Relaxed point defects in Ba2ZnMoO6 (Fm-3m)

Each is one defect in a periodic cell, named by the atoms that it adds and removes. Nearby atoms may have rearranged, and its site needn't be the most stable one. Unless it was free, the lattice is the bulk crystal's, which may come from another functional.

One O vacancy (Ba16Mo8O47Zn8, net moment 2 μB), relaxed in r2SCAN:
79
Lattice="8.1106 0 -8.1106 -8.1106 -8.1106 0 0 8.1106 -8.1106" pbc="T T T"
Ba 6.077 6.082 -14.193
O 0.061 0 -14.143
Ba 2.019 2.08 -14.141
O 4.062 4.051 -14.106
O -0.01 -1.936 -12.172
O -1.936 0 -12.173
Mo 0.008 0 -12.169
O 1.925 0 -12.151
O -0.01 1.936 -12.172
O 4.062 2.116 -12.17
Zn 0.005 4.055 -12.166
O 2.125 4.055 -12.166
Mo 4.059 4.055 -12.166
O 5.989 4.055 -12.166
O 4.062 5.995 -12.162
Zn 4.049 0 -12.135
Ba -1.988 -2.09 -10.201
O -0.015 0 -10.239
Ba -1.988 2.09 -10.201
O 4.062 4.06 -10.226
Ba 2.019 6.03 -10.191
Ba 2.028 -2.032 -10.143
Ba 2.028 2.032 -10.143
Ba 6.077 2.028 -10.139
O -0.01 -4.061 -10.047
O -4.228 0 -9.961
O 4.036 0 -10.038
O -0.01 4.061 -10.047
O 0.061 -6.032 -8.111
O -1.936 -4.062 -8.111
Mo 0.008 -4.058 -8.111
O 1.925 -4.04 -8.111
Zn 4.049 -4.025 -8.111
O -0.015 -2.128 -8.111
O -4.228 -1.85 -8.111
O 4.036 -1.927 -8.111
Mo -3.794 0 -8.111
O -2.016 0 -8.111
Zn 0.106 0 -8.111
O 2.108 0 -8.111
Mo 4.026 0 -8.111
O 5.952 0 -8.111
Zn 7.911 0 -8.111
O -4.228 1.85 -8.111
O 4.036 1.927 -8.111
O -0.015 2.128 -8.111
O 1.925 4.04 -8.111
Zn 4.049 4.025 -8.111
O -1.936 4.062 -8.111
Mo 0.008 4.058 -8.111
O 0.061 6.032 -8.111
O -4.228 0 -6.26
O -0.01 -4.061 -6.174
O 4.036 0 -6.183
O -0.01 4.061 -6.174
Ba -2.033 -6.082 -6.082
Ba 2.028 -2.032 -6.079
Ba 2.028 2.032 -6.079
O -4.048 -4.051 -5.995
Ba -6.092 -2.08 -6.03
Ba -1.988 -2.09 -6.021
O -0.015 0 -5.982
Ba -1.988 2.09 -6.021
O -4.048 -5.995 -4.051
Zn -8.105 -4.055 -4.055
O -5.985 -4.055 -4.055
Mo -4.051 -4.055 -4.055
O -2.121 -4.055 -4.055
O -4.048 -2.116 -4.06
Mo 0.008 0 -4.053
O 1.925 0 -4.071
Zn 4.049 0 -4.086
O -0.01 -1.936 -4.049
O -1.936 0 -4.048
O -0.01 1.936 -4.049
Ba -6.092 -6.03 -2.08
O -4.048 -4.06 -2.116
O 0.061 0 -2.078
Ba -2.033 -2.028 -2.028
